Relaxed crystal structures

TmCl2F (Immm), relaxed in r2SCAN+rVV10:
{"group": "Immm", "cell": {"a": 3.881, "b": 4.221, "c": 11.511}, "sites": [["Tm", "2a", 0, 0, 0], ["Cl", "4j", 0.5, 0, 0.1513], ["F", "2d", 0.5, 0, 0.5]]}

SrZrP2 (R-3m), relaxed in r2SCAN+rVV10:
{"group": "R-3m", "cell": {"a": 3.922, "c": 20.621}, "sites": [["Sr", "3a", 0, 0, 0], ["Zr", "3b", 0, 0, 0.5], ["P", "6c", 0, 0, 0.2371]]}

Na6Cd7S10 (Cm), relaxed in r2SCAN+rVV10:
{"group": "Cm", "cell": {"a": 26.315, "b": 4.141, "c": 10.314, "beta": 108.19}, "sites": [["Na", "2a", 0, 0, 0], ["Na", "2a", 0.0146, 0, 0.3667], ["Na", "2a", 0.1107, 0, 0.9414], ["Na", "2a", 0.2966, 0, 0.5621], ["Na", "2a", 0.7031, 0, 0.7652], ["Na", "2a", 0.8835, 0, 0.432], ["Cd", "2a", 0.158, 0, 0.4794], ["Cd", "2a", 0.2523, 0, 0.0819], ["Cd", "2a", 0.3948, 0, 0.2148], ["Cd", "2a", 0.4406, 0, 0.7017], ["Cd", "2a", 0.558, 0, 0.6591], ["Cd", "2a", 0.6536, 0, 0.2292], ["Cd", "2a", 0.844, 0, 0.8954], ["S", "2a", 0.0947, 0, 0.2311], ["S", "2a", 0.1154, 0, 0.6644], ["S", "2a", 0.2843, 0, 0.8658], ["S", "2a", 0.3194, 0, 0.3088], ["S", "2a", 0.4676, 0, 0.4732], ["S", "2a", 0.5319, 0, 0.8755], ["S", "2a", 0.6895, 0, 0.0309], ["S", "2a", 0.7155, 0, 0.4862], ["S", "2a", 0.8823, 0, 0.6959], ["S", "2a", 0.9222, 0, 0.116]]}

Ag4SiO4 (P42/n), relaxed in r2SCAN+rVV10:
{"group": "P4_2/n", "origin": 2, "cell": {"a": 7.417, "c": 4.639}, "sites": [["Ag", "8g", 0.0766, 0.6411, 0.2088], ["Si", "2a", 0.25, 0.25, 0.25], ["O", "8g", 0.0808, 0.1837, 0.0504]]}

Cd3O2Cl2 (P21/c), relaxed in r2SCAN+rVV10:
{"group": "P2_1/c", "cell": {"a": 6.353, "b": 6.694, "c": 6.658, "beta": 115.7}, "sites": [["Cd", "2a", 0, 0, 0], ["Cd", "4e", 0.4104, 0.1252, 0.769], ["O", "4e", 0.333, 0.1147, 0.0632], ["Cl", "4e", 0.1909, 0.6363, 0.9311]]}

Ga2BiP (P-4m2), relaxed in r2SCAN+rVV10:
{"group": "P-4m2", "cell": {"a": 4.128, "c": 5.932}, "sites": [["Ga", "2g", 0, 0.5, 0.2166], ["P", "1a", 0, 0, 0], ["Bi", "1c", 0.5, 0.5, 0.5]]}
